Relaxed structures from a DFT study of an adlayer of Cp on Si-terminated C49-TiSi2(021) (axes a < c < b)

They can include metastable forms and reference structures, such as a clean host or a free molecule. Learned potentials proposed many of the starting structures, and made any amorphous part.

A slab (C5H5Si84Ti42), relaxed in rev-vdW-DF2 with the first 70 atoms held:
136
Lattice="14.5656 0 0 -6.4782 13.0456 0 0 0 27.5" pbc="T T F"
Si 7.088 1.365 6
Si 4.082 3.228 6
Si 1.076 5.092 6
Si -1.93 6.956 6
Si 9.629 8.819 6
Si 6.623 10.683 6
Si 3.616 12.547 6
Si 0.186 0.299 6.371
Si 11.745 2.163 6.371
Si 8.739 4.027 6.371
Si 5.732 5.89 6.371
Si 2.726 7.754 6.371
Si -0.28 9.618 6.371
Si -3.286 11.481 6.371
Ti 4.557 0.638 7.026
Ti 1.551 2.502 7.026
Ti -1.455 4.365 7.026
Ti 10.104 6.229 7.026
Ti 7.098 8.092 7.026
Ti 4.091 9.956 7.026
Ti 1.085 11.82 7.026
Ti 9.312 1.595 7.299
Ti 6.306 3.459 7.299
Ti 3.3 5.322 7.299
Ti 0.293 7.186 7.299
Ti -2.713 9.05 7.299
Ti 8.846 10.913 7.299
Ti 5.84 12.777 7.299
Si 2.124 0.07 7.954
Si -0.882 1.933 7.954
Si 10.677 3.797 7.954
Si 7.671 5.661 7.954
Si 4.665 7.524 7.954
Si 1.658 9.388 7.954
Si -1.348 11.252 7.954
Si 6.78 0.868 8.325
Si 3.774 2.732 8.325
Si 0.768 4.595 8.325
Si -2.238 6.459 8.325
Si 9.321 8.323 8.325
Si 6.315 10.186 8.325
Si 3.309 12.05 8.325
Si 10.971 0.914 9.162
Si 7.964 2.778 9.162
Si 4.958 4.641 9.162
Si 1.952 6.505 9.162
Si -1.054 8.369 9.162
Si -4.061 10.232 9.162
Si 7.499 12.096 9.162
Si 1.062 1.712 9.533
Si 12.621 3.576 9.533
Si 9.615 5.44 9.533
Si 6.608 7.303 9.533
Si 3.602 9.167 9.533
Si 0.596 11.031 9.533
Si -2.41 12.894 9.533
Ti 8.439 0.187 10.188
Ti 5.433 2.051 10.188
Ti 2.427 3.915 10.188
Ti -0.579 5.778 10.188
Ti -3.586 7.642 10.188
Ti 7.974 9.506 10.188
Ti 4.967 11.369 10.188
Ti 13.194 1.145 10.46
Ti 10.188 3.008 10.46
Ti 7.182 4.872 10.46
Ti 4.176 6.736 10.46
Ti 1.169 8.599 10.46
Ti -1.837 10.463 10.46
Ti -4.843 12.326 10.46
Si 2.996 1.477 11.137
Si -0.004 3.333 11.129
Si 11.55 5.195 11.129
Si 8.543 7.069 11.149
Si 5.532 8.928 11.13
Si 2.521 10.797 11.129
Si -0.475 12.659 11.138
Si 10.631 0.367 11.52
Si 7.624 2.229 11.523
Si 4.619 4.093 11.522
Si 1.613 5.957 11.52
Si -1.387 7.827 11.517
Si -4.374 9.726 11.496
Si 7.164 11.557 11.518
Si 0.259 0.421 12.32
Si 11.816 2.272 12.324
Si 8.812 4.135 12.316
Si 5.798 6.005 12.316
Si 2.792 7.867 12.324
Si -0.204 9.737 12.32
Si -3.202 11.619 12.314
Si 4.966 1.298 12.812
Si 1.963 3.16 12.807
Si -1.03 5.002 12.772
Si 10.535 6.864 12.849
Si 4.471 10.62 12.77
Si 1.491 12.481 12.808
Si 7.479 8.758 12.859
Ti 9.352 1.654 13.342
Ti 6.341 3.515 13.344
Ti 3.335 5.384 13.343
Ti 0.329 7.245 13.34
Ti -2.664 9.124 13.335
Ti 8.891 10.988 13.34
Ti 5.876 12.834 13.339
Ti 2.499 0.679 13.605
Ti -0.503 2.538 13.599
Ti 11.059 4.395 13.606
Ti 8.032 6.239 13.558
Ti 5.03 8.133 13.607
Ti 2.031 9.997 13.599
Ti -0.971 11.859 13.604
Si -2.09 6.508 14.333
Si 9.458 8.524 14.254
Si 6.294 10.345 14.329
Si 6.845 0.975 14.361
Si 3.842 2.838 14.36
Si 0.832 4.697 14.361
Si 3.373 12.153 14.36
Si 0.118 0.199 14.637
Si 11.687 2.052 14.642
Si 8.675 3.92 14.632
Si 5.667 5.788 14.633
Si 2.653 7.652 14.642
Si -0.341 9.514 14.637
Si -3.353 11.378 14.631
C 9.303 8.148 16.224
H 8.843 7.161 16.37
H -3.082 7.623 16.595
H 7.504 9.494 16.563
C -3.875 8.364 16.674
C 8.58 9.358 16.658
C -3.782 9.624 17.223
C -5.082 10.237 17.212
H -2.874 10.076 17.62
H -5.313 11.232 17.589

A slab (C5H5Si84Ti42), relaxed in rev-vdW-DF2 with the first 70 atoms held:
136
Lattice="14.5656 0 0 -6.4782 13.0456 0 0 0 27.5" pbc="T T F"
Si 7.088 1.365 6
Si 4.082 3.228 6
Si 1.076 5.092 6
Si -1.93 6.956 6
Si 9.629 8.819 6
Si 6.623 10.683 6
Si 3.616 12.547 6
Si 0.186 0.299 6.371
Si 11.745 2.163 6.371
Si 8.739 4.027 6.371
Si 5.732 5.89 6.371
Si 2.726 7.754 6.371
Si -0.28 9.618 6.371
Si -3.286 11.481 6.371
Ti 4.557 0.638 7.026
Ti 1.551 2.502 7.026
Ti -1.455 4.365 7.026
Ti 10.104 6.229 7.026
Ti 7.098 8.092 7.026
Ti 4.091 9.956 7.026
Ti 1.085 11.82 7.026
Ti 9.312 1.595 7.299
Ti 6.306 3.459 7.299
Ti 3.3 5.322 7.299
Ti 0.293 7.186 7.299
Ti -2.713 9.05 7.299
Ti 8.846 10.913 7.299
Ti 5.84 12.777 7.299
Si 2.124 0.07 7.954
Si -0.882 1.933 7.954
Si 10.677 3.797 7.954
Si 7.671 5.661 7.954
Si 4.665 7.524 7.954
Si 1.658 9.388 7.954
Si -1.348 11.252 7.954
Si 6.78 0.868 8.325
Si 3.774 2.732 8.325
Si 0.768 4.595 8.325
Si -2.238 6.459 8.325
Si 9.321 8.323 8.325
Si 6.315 10.186 8.325
Si 3.309 12.05 8.325
Si 10.971 0.914 9.162
Si 7.964 2.778 9.162
Si 4.958 4.641 9.162
Si 1.952 6.505 9.162
Si -1.054 8.369 9.162
Si -4.061 10.232 9.162
Si 7.499 12.096 9.162
Si 1.062 1.712 9.533
Si 12.621 3.576 9.533
Si 9.615 5.44 9.533
Si 6.608 7.303 9.533
Si 3.602 9.167 9.533
Si 0.596 11.031 9.533
Si -2.41 12.894 9.533
Ti 8.439 0.187 10.188
Ti 5.433 2.051 10.188
Ti 2.427 3.915 10.188
Ti -0.579 5.778 10.188
Ti -3.586 7.642 10.188
Ti 7.974 9.506 10.188
Ti 4.967 11.369 10.188
Ti 13.194 1.145 10.46
Ti 10.188 3.008 10.46
Ti 7.182 4.872 10.46
Ti 4.176 6.736 10.46
Ti 1.169 8.599 10.46
Ti -1.837 10.463 10.46
Ti -4.843 12.326 10.46
Si 2.996 1.478 11.136
Si -0.008 3.341 11.137
Si 11.549 5.205 11.138
Si 8.546 7.065 11.133
Si 5.533 8.929 11.139
Si -0.477 12.655 11.139
Si 2.527 10.784 11.185
Si 10.663 0.415 11.486
Si 7.622 2.247 11.507
Si 4.622 4.094 11.516
Si 1.62 5.97 11.515
Si -1.387 7.83 11.513
Si -4.404 9.688 11.513
Si 7.176 11.553 11.509
Si 0.276 0.424 12.313
Si 11.832 2.304 12.322
Si 8.811 4.16 12.312
Si 5.808 6.004 12.318
Si 2.803 7.893 12.313
Si -0.199 9.74 12.325
Si -3.22 11.598 12.317
Si 4.961 1.303 12.803
Si 1.961 3.165 12.808
Si -1.046 5.027 12.808
Si 10.515 6.887 12.81
Si 7.517 8.741 12.785
Si 4.509 10.605 12.914
Si 1.478 12.48 12.868
Ti 9.342 1.695 13.294
Ti 6.344 3.524 13.335
Ti 3.345 5.379 13.322
Ti 0.333 7.244 13.332
Ti -2.694 9.111 13.315
Ti 8.886 10.974 13.34
Ti 5.925 12.857 13.293
Ti 2.504 0.683 13.602
Ti -0.504 2.542 13.605
Ti 11.054 4.4 13.606
Ti 8.05 6.269 13.604
Ti 5.05 8.116 13.605
Ti -0.991 11.856 13.602
Ti 2.008 9.974 13.721
Si 3.503 12.363 14.261
Si 6.814 1.017 14.363
Si 3.839 2.84 14.362
Si 0.83 4.703 14.362
Si -2.168 6.565 14.363
Si 9.383 8.426 14.359
Si 6.457 10.259 14.359
Si 0.127 0.198 14.63
Si 11.668 2.025 14.634
Si 8.673 3.925 14.628
Si 5.676 5.775 14.634
Si 2.671 7.59 14.609
Si -0.437 9.469 14.622
Si -3.365 11.381 14.634
H 1.044 11.538 16.076
C 2.068 11.204 16.217
C 3.234 12.123 16.192
H 9.555 0.098 16.57
C 2.489 9.986 16.724
C 4.332 11.342 16.786
H 1.843 9.135 16.931
H 5.342 11.723 16.929
C 3.887 10.08 17.066
H 4.489 9.262 17.459

A slab (C5H5Si84Ti42), relaxed in rev-vdW-DF2 with the first 70 atoms held:
136
Lattice="14.5656 0 0 -6.4782 13.0456 0 0 0 27.5" pbc="T T F"
Si 7.088 1.365 6
Si 4.082 3.228 6
Si 1.076 5.092 6
Si -1.93 6.956 6
Si 9.629 8.819 6
Si 6.623 10.683 6
Si 3.616 12.547 6
Si 0.186 0.299 6.371
Si 11.745 2.163 6.371
Si 8.739 4.027 6.371
Si 5.732 5.89 6.371
Si 2.726 7.754 6.371
Si -0.28 9.618 6.371
Si -3.286 11.481 6.371
Ti 4.557 0.638 7.026
Ti 1.551 2.502 7.026
Ti -1.455 4.365 7.026
Ti 10.104 6.229 7.026
Ti 7.098 8.092 7.026
Ti 4.091 9.956 7.026
Ti 1.085 11.82 7.026
Ti 9.312 1.595 7.299
Ti 6.306 3.459 7.299
Ti 3.3 5.322 7.299
Ti 0.293 7.186 7.299
Ti -2.713 9.05 7.299
Ti 8.846 10.913 7.299
Ti 5.84 12.777 7.299
Si 2.124 0.07 7.954
Si -0.882 1.933 7.954
Si 10.677 3.797 7.954
Si 7.671 5.661 7.954
Si 4.665 7.524 7.954
Si 1.658 9.388 7.954
Si -1.348 11.252 7.954
Si 6.78 0.868 8.325
Si 3.774 2.732 8.325
Si 0.768 4.595 8.325
Si -2.238 6.459 8.325
Si 9.321 8.323 8.325
Si 6.315 10.186 8.325
Si 3.309 12.05 8.325
Si 10.971 0.914 9.162
Si 7.964 2.778 9.162
Si 4.958 4.641 9.162
Si 1.952 6.505 9.162
Si -1.054 8.369 9.162
Si -4.061 10.232 9.162
Si 7.499 12.096 9.162
Si 1.062 1.712 9.533
Si 12.621 3.576 9.533
Si 9.615 5.44 9.533
Si 6.608 7.303 9.533
Si 3.602 9.167 9.533
Si 0.596 11.031 9.533
Si -2.41 12.894 9.533
Ti 8.439 0.187 10.188
Ti 5.433 2.051 10.188
Ti 2.427 3.915 10.188
Ti -0.579 5.778 10.188
Ti -3.586 7.642 10.188
Ti 7.974 9.506 10.188
Ti 4.967 11.369 10.188
Ti 13.194 1.145 10.46
Ti 10.188 3.008 10.46
Ti 7.182 4.872 10.46
Ti 4.176 6.736 10.46
Ti 1.169 8.599 10.46
Ti -1.837 10.463 10.46
Ti -4.843 12.326 10.46
Si 2.999 1.469 11.132
Si -0.012 3.338 11.144
Si 11.549 5.202 11.144
Si 8.534 7.067 11.132
Si 5.542 8.932 11.135
Si 2.53 10.795 11.138
Si -0.477 12.664 11.135
Si 10.627 0.36 11.515
Si 7.62 2.229 11.519
Si 4.624 4.1 11.514
Si 1.635 6.001 11.494
Si -1.365 7.86 11.495
Si -4.396 9.692 11.514
Si 7.161 11.543 11.519
Si 0.258 0.406 12.319
Si 11.81 2.268 12.302
Si 8.802 4.138 12.319
Si 5.809 6.005 12.322
Si 2.815 7.887 12.32
Si -0.2 9.756 12.32
Si -3.217 11.601 12.322
Si 4.966 1.303 12.813
Si 1.979 3.102 12.794
Si -1.058 5.006 12.843
Si 10.452 6.879 12.794
Si 7.512 8.755 12.813
Si 4.499 10.609 12.806
Si 1.489 12.475 12.806
Ti 9.338 1.644 13.33
Ti 6.341 3.519 13.339
Ti 3.331 5.377 13.334
Ti -2.679 9.101 13.335
Ti 8.885 10.971 13.339
Ti 5.872 12.822 13.329
Ti 0.345 7.269 13.352
Ti 2.502 0.667 13.61
Ti -0.53 2.51 13.579
Ti 11.037 4.369 13.579
Ti 8.038 6.264 13.609
Ti 5.058 8.128 13.594
Ti 2.03 9.988 13.613
Ti -0.982 11.872 13.594
Si 0.906 4.75 14.265
Si -2.161 6.647 14.268
Si 6.848 0.972 14.358
Si 3.838 2.842 14.369
Si 9.391 8.429 14.369
Si 6.378 10.293 14.358
Si 3.371 12.15 14.353
Si 0.118 0.18 14.634
Si 11.655 2.018 14.604
Si 8.662 3.913 14.634
Si 5.657 5.778 14.639
Si 2.709 7.632 14.63
Si -0.381 9.548 14.63
Si -3.353 11.363 14.639
C -0.248 6.304 16.049
H 0.322 7.229 16.108
C 0.335 4.974 16.229
C -1.697 6.227 16.233
C -0.783 4.143 16.724
C -1.936 4.854 16.726
H 1.315 4.904 16.72
H -2.199 7.071 16.726
H -0.676 3.094 16.999
H 11.644 4.477 17.001

A slab (C5H5Si84Ti42), relaxed in rev-vdW-DF2 with the first 70 atoms held:
136
Lattice="14.5656 0 0 -6.4782 13.0456 0 0 0 27.5" pbc="T T F"
Si 7.088 1.365 6
Si 4.082 3.228 6
Si 1.076 5.092 6
Si -1.93 6.956 6
Si 9.629 8.819 6
Si 6.623 10.683 6
Si 3.616 12.547 6
Si 0.186 0.299 6.371
Si 11.745 2.163 6.371
Si 8.739 4.027 6.371
Si 5.732 5.89 6.371
Si 2.726 7.754 6.371
Si -0.28 9.618 6.371
Si -3.286 11.481 6.371
Ti 4.557 0.638 7.026
Ti 1.551 2.502 7.026
Ti -1.455 4.365 7.026
Ti 10.104 6.229 7.026
Ti 7.098 8.092 7.026
Ti 4.091 9.956 7.026
Ti 1.085 11.82 7.026
Ti 9.312 1.595 7.299
Ti 6.306 3.459 7.299
Ti 3.3 5.322 7.299
Ti 0.293 7.186 7.299
Ti -2.713 9.05 7.299
Ti 8.846 10.913 7.299
Ti 5.84 12.777 7.299
Si 2.124 0.07 7.954
Si -0.882 1.933 7.954
Si 10.677 3.797 7.954
Si 7.671 5.661 7.954
Si 4.665 7.524 7.954
Si 1.658 9.388 7.954
Si -1.348 11.252 7.954
Si 6.78 0.868 8.325
Si 3.774 2.732 8.325
Si 0.768 4.595 8.325
Si -2.238 6.459 8.325
Si 9.321 8.323 8.325
Si 6.315 10.186 8.325
Si 3.309 12.05 8.325
Si 10.971 0.914 9.162
Si 7.964 2.778 9.162
Si 4.958 4.641 9.162
Si 1.952 6.505 9.162
Si -1.054 8.369 9.162
Si -4.061 10.232 9.162
Si 7.499 12.096 9.162
Si 1.062 1.712 9.533
Si 12.621 3.576 9.533
Si 9.615 5.44 9.533
Si 6.608 7.303 9.533
Si 3.602 9.167 9.533
Si 0.596 11.031 9.533
Si -2.41 12.894 9.533
Ti 8.439 0.187 10.188
Ti 5.433 2.051 10.188
Ti 2.427 3.915 10.188
Ti -0.579 5.778 10.188
Ti -3.586 7.642 10.188
Ti 7.974 9.506 10.188
Ti 4.967 11.369 10.188
Ti 13.194 1.145 10.46
Ti 10.188 3.008 10.46
Ti 7.182 4.872 10.46
Ti 4.176 6.736 10.46
Ti 1.169 8.599 10.46
Ti -1.837 10.463 10.46
Ti -4.843 12.326 10.46
Si 2.996 1.477 11.138
Si -0.004 3.333 11.129
Si 11.549 5.198 11.13
Si 8.544 7.068 11.149
Si 5.529 8.928 11.129
Si 2.521 10.797 11.129
Si -0.475 12.659 11.137
Si 10.631 0.367 11.52
Si 7.625 2.23 11.522
Si 4.618 4.093 11.522
Si 1.613 5.957 11.52
Si -1.388 7.829 11.518
Si -4.374 9.726 11.496
Si 7.162 11.557 11.517
Si 0.258 0.421 12.32
Si 11.817 2.272 12.324
Si 8.812 4.136 12.316
Si 5.797 6.004 12.316
Si 2.792 7.867 12.324
Si -0.203 9.737 12.32
Si -3.2 11.618 12.314
Si 4.966 1.298 12.812
Si 1.962 3.16 12.808
Si -1.029 5 12.77
Si 7.475 8.761 12.85
Si 4.472 10.621 12.772
Si 1.492 12.482 12.807
Si 10.531 6.866 12.859
Ti 9.352 1.654 13.343
Ti 6.341 3.515 13.344
Ti 3.334 5.384 13.342
Ti 0.328 7.244 13.339
Ti -2.666 9.123 13.339
Ti 8.891 10.99 13.335
Ti 5.877 12.835 13.34
Ti 2.501 0.677 13.604
Ti -0.503 2.538 13.599
Ti 11.06 4.395 13.607
Ti 8.029 6.241 13.558
Ti 5.03 8.133 13.606
Ti 2.032 9.996 13.599
Ti -0.969 11.859 13.605
Si -2.086 6.511 14.329
Si 9.441 8.535 14.255
Si 6.293 10.34 14.333
Si 6.845 0.976 14.36
Si 3.841 2.837 14.361
Si 0.831 4.699 14.36
Si 3.372 12.153 14.361
Si 0.12 0.199 14.637
Si 11.687 2.052 14.642
Si 8.677 3.923 14.633
Si 5.665 5.787 14.632
Si 2.652 7.653 14.642
Si -0.34 9.513 14.637
Si -3.349 11.375 14.631
C 9.179 8.227 16.226
H 8.504 7.373 16.373
H -3.376 7.227 16.567
H 7.729 9.94 16.595
C -3.981 8.126 16.661
C 8.747 9.564 16.675
C -3.603 9.329 17.214
C -4.734 10.215 17.224
H -2.61 9.57 17.592
H -4.738 11.23 17.619

A slab (C5H5Si84Ti42), relaxed in rev-vdW-DF2 with the first 70 atoms held:
136
Lattice="14.5656 0 0 -6.4782 13.0456 0 0 0 27.5" pbc="T T F"
Si 7.088 1.365 6
Si 4.082 3.228 6
Si 1.076 5.092 6
Si -1.93 6.956 6
Si 9.629 8.819 6
Si 6.623 10.683 6
Si 3.616 12.547 6
Si 0.186 0.299 6.371
Si 11.745 2.163 6.371
Si 8.739 4.027 6.371
Si 5.732 5.89 6.371
Si 2.726 7.754 6.371
Si -0.28 9.618 6.371
Si -3.286 11.481 6.371
Ti 4.557 0.638 7.026
Ti 1.551 2.502 7.026
Ti -1.455 4.365 7.026
Ti 10.104 6.229 7.026
Ti 7.098 8.092 7.026
Ti 4.091 9.956 7.026
Ti 1.085 11.82 7.026
Ti 9.312 1.595 7.299
Ti 6.306 3.459 7.299
Ti 3.3 5.322 7.299
Ti 0.293 7.186 7.299
Ti -2.713 9.05 7.299
Ti 8.846 10.913 7.299
Ti 5.84 12.777 7.299
Si 2.124 0.07 7.954
Si -0.882 1.933 7.954
Si 10.677 3.797 7.954
Si 7.671 5.661 7.954
Si 4.665 7.524 7.954
Si 1.658 9.388 7.954
Si -1.348 11.252 7.954
Si 6.78 0.868 8.325
Si 3.774 2.732 8.325
Si 0.768 4.595 8.325
Si -2.238 6.459 8.325
Si 9.321 8.323 8.325
Si 6.315 10.186 8.325
Si 3.309 12.05 8.325
Si 10.971 0.914 9.162
Si 7.964 2.778 9.162
Si 4.958 4.641 9.162
Si 1.952 6.505 9.162
Si -1.054 8.369 9.162
Si -4.061 10.232 9.162
Si 7.499 12.096 9.162
Si 1.062 1.712 9.533
Si 12.621 3.576 9.533
Si 9.615 5.44 9.533
Si 6.608 7.303 9.533
Si 3.602 9.167 9.533
Si 0.596 11.031 9.533
Si -2.41 12.894 9.533
Ti 8.439 0.187 10.188
Ti 5.433 2.051 10.188
Ti 2.427 3.915 10.188
Ti -0.579 5.778 10.188
Ti -3.586 7.642 10.188
Ti 7.974 9.506 10.188
Ti 4.967 11.369 10.188
Ti 13.194 1.145 10.46
Ti 10.188 3.008 10.46
Ti 7.182 4.872 10.46
Ti 4.176 6.736 10.46
Ti 1.169 8.599 10.46
Ti -1.837 10.463 10.46
Ti -4.843 12.326 10.46
Si 2.996 1.478 11.136
Si -0.008 3.341 11.137
Si 11.549 5.205 11.138
Si 8.546 7.065 11.133
Si 5.533 8.928 11.139
Si -0.477 12.655 11.139
Si 2.527 10.784 11.185
Si 10.662 0.415 11.486
Si 7.622 2.247 11.507
Si 4.622 4.094 11.516
Si 1.62 5.969 11.514
Si -1.388 7.83 11.513
Si -4.404 9.688 11.513
Si 7.176 11.552 11.509
Si 0.276 0.424 12.313
Si 11.832 2.303 12.323
Si 8.811 4.16 12.312
Si 5.808 6.004 12.318
Si 2.802 7.893 12.313
Si -0.2 9.74 12.325
Si -3.22 11.598 12.317
Si 4.961 1.303 12.803
Si 1.961 3.164 12.808
Si -1.046 5.027 12.808
Si 10.514 6.887 12.81
Si 7.517 8.74 12.785
Si 4.508 10.605 12.914
Si 1.479 12.479 12.869
Ti 9.342 1.694 13.295
Ti 6.344 3.523 13.335
Ti 3.344 5.378 13.322
Ti 0.333 7.244 13.331
Ti -2.695 9.111 13.314
Ti 8.885 10.973 13.34
Ti 5.925 12.857 13.293
Ti 2.503 0.683 13.602
Ti -0.505 2.542 13.605
Ti 11.054 4.4 13.606
Ti 8.05 6.268 13.604
Ti 5.049 8.115 13.605
Ti -0.992 11.855 13.602
Ti 2.006 9.973 13.721
Si 3.506 12.36 14.266
Si 6.815 1.017 14.362
Si 3.839 2.84 14.362
Si 0.83 4.703 14.362
Si -2.169 6.564 14.363
Si 9.382 8.425 14.359
Si 6.456 10.26 14.359
Si 0.127 0.198 14.63
Si 11.667 2.024 14.635
Si 8.672 3.924 14.628
Si 5.676 5.775 14.634
Si 2.671 7.589 14.608
Si -0.44 9.468 14.621
Si -3.365 11.381 14.633
H 1.04 11.549 16.07
C 2.058 11.202 16.213
C 3.238 12.106 16.195
H 9.57 0.079 16.582
C 2.46 9.978 16.72
C 4.323 11.307 16.792
H 1.801 9.136 16.922
H 5.337 11.672 16.941
C 3.857 10.051 17.069
H 4.446 9.224 17.464

A slab (C10H10Si84Ti42), relaxed in rev-vdW-DF2 with the first 70 atoms held:
146
Lattice="14.5656 0 0 -6.4782 13.0456 0 0 0 27.5" pbc="T T F"
Si 7.088 1.365 6
Si 4.082 3.228 6
Si 1.076 5.092 6
Si -1.93 6.956 6
Si 9.629 8.819 6
Si 6.623 10.683 6
Si 3.616 12.547 6
Si 0.186 0.299 6.371
Si 11.745 2.163 6.371
Si 8.739 4.027 6.371
Si 5.732 5.89 6.371
Si 2.726 7.754 6.371
Si -0.28 9.618 6.371
Si -3.286 11.481 6.371
Ti 4.557 0.638 7.026
Ti 1.551 2.502 7.026
Ti -1.455 4.365 7.026
Ti 10.104 6.229 7.026
Ti 7.098 8.092 7.026
Ti 4.091 9.956 7.026
Ti 1.085 11.82 7.026
Ti 9.312 1.595 7.299
Ti 6.306 3.459 7.299
Ti 3.3 5.322 7.299
Ti 0.293 7.186 7.299
Ti -2.713 9.05 7.299
Ti 8.846 10.913 7.299
Ti 5.84 12.777 7.299
Si 2.124 0.07 7.954
Si -0.882 1.933 7.954
Si 10.677 3.797 7.954
Si 7.671 5.661 7.954
Si 4.665 7.524 7.954
Si 1.658 9.388 7.954
Si -1.348 11.252 7.954
Si 6.78 0.868 8.325
Si 3.774 2.732 8.325
Si 0.768 4.595 8.325
Si -2.238 6.459 8.325
Si 9.321 8.323 8.325
Si 6.315 10.186 8.325
Si 3.309 12.05 8.325
Si 10.971 0.914 9.162
Si 7.964 2.778 9.162
Si 4.958 4.641 9.162
Si 1.952 6.505 9.162
Si -1.054 8.369 9.162
Si -4.061 10.232 9.162
Si 7.499 12.096 9.162
Si 1.062 1.712 9.533
Si 12.621 3.576 9.533
Si 9.615 5.44 9.533
Si 6.608 7.303 9.533
Si 3.602 9.167 9.533
Si 0.596 11.031 9.533
Si -2.41 12.894 9.533
Ti 8.439 0.187 10.188
Ti 5.433 2.051 10.188
Ti 2.427 3.915 10.188
Ti -0.579 5.778 10.188
Ti -3.586 7.642 10.188
Ti 7.974 9.506 10.188
Ti 4.967 11.369 10.188
Ti 13.194 1.145 10.46
Ti 10.188 3.008 10.46
Ti 7.182 4.872 10.46
Ti 4.176 6.736 10.46
Ti 1.169 8.599 10.46
Ti -1.837 10.463 10.46
Ti -4.843 12.326 10.46
Si 2.99 1.476 11.134
Si 11.55 5.202 11.139
Si 8.541 7.07 11.129
Si 5.536 8.93 11.139
Si -0.476 12.655 11.136
Si -0.016 3.334 11.183
Si 2.523 10.789 11.182
Si 10.666 0.425 11.481
Si 7.617 2.248 11.503
Si 4.641 4.093 11.497
Si 1.645 6.014 11.479
Si -1.393 7.847 11.501
Si -4.398 9.684 11.507
Si 7.179 11.56 11.499
Si 0.275 0.436 12.316
Si 11.849 2.317 12.318
Si 8.807 4.166 12.31
Si 5.825 6.011 12.308
Si 2.815 7.904 12.331
Si -0.189 9.77 12.304
Si -3.214 11.596 12.313
Si 4.957 1.299 12.777
Si 10.499 6.894 12.779
Si 7.511 8.75 12.799
Si 1.963 3.149 12.864
Si -1.056 5.028 12.913
Si 4.507 10.603 12.866
Si 1.48 12.483 12.903
Ti 9.334 1.708 13.277
Ti 6.345 3.522 13.336
Ti 3.387 5.371 13.268
Ti 0.318 7.3 13.284
Ti -2.687 9.116 13.321
Ti 8.896 10.957 13.309
Ti 5.912 12.845 13.288
Ti 2.507 0.663 13.599
Ti 11.036 4.409 13.602
Ti 8.053 6.279 13.597
Ti 5.045 8.111 13.6
Ti -0.986 11.868 13.598
Ti -0.52 2.505 13.721
Ti 2.029 9.959 13.719
Si 0.976 4.926 14.258
Si 3.496 12.37 14.256
Si 6.788 1.025 14.356
Si 3.89 2.823 14.356
Si -2.235 6.619 14.354
Si 9.389 8.424 14.356
Si 6.434 10.286 14.36
Si 0.124 0.089 14.611
Si 11.59 2.009 14.606
Si 8.661 3.93 14.626
Si 5.681 5.773 14.623
Si 2.632 7.503 14.62
Si -0.405 9.505 14.598
Si -3.357 11.367 14.63
H 3.895 9.796 16.043
H 1.305 2.33 16.066
C 0.554 3.101 16.208
C 0.863 4.554 16.185
C 3.121 10.543 16.194
C 3.384 12.006 16.185
H 1.847 4.858 16.572
H 4.358 12.338 16.575
C -0.725 2.939 16.712
C 1.848 10.337 16.699
C -0.324 5.192 16.779
C 2.178 12.6 16.786
H 8.512 0.623 16.938
H 13.362 1.983 16.913
H -0.435 6.266 16.919
H 1.401 9.363 16.891
C -1.261 4.234 17.055
C 1.274 11.61 17.058
H 12.302 4.413 17.44
H 0.268 11.752 17.449
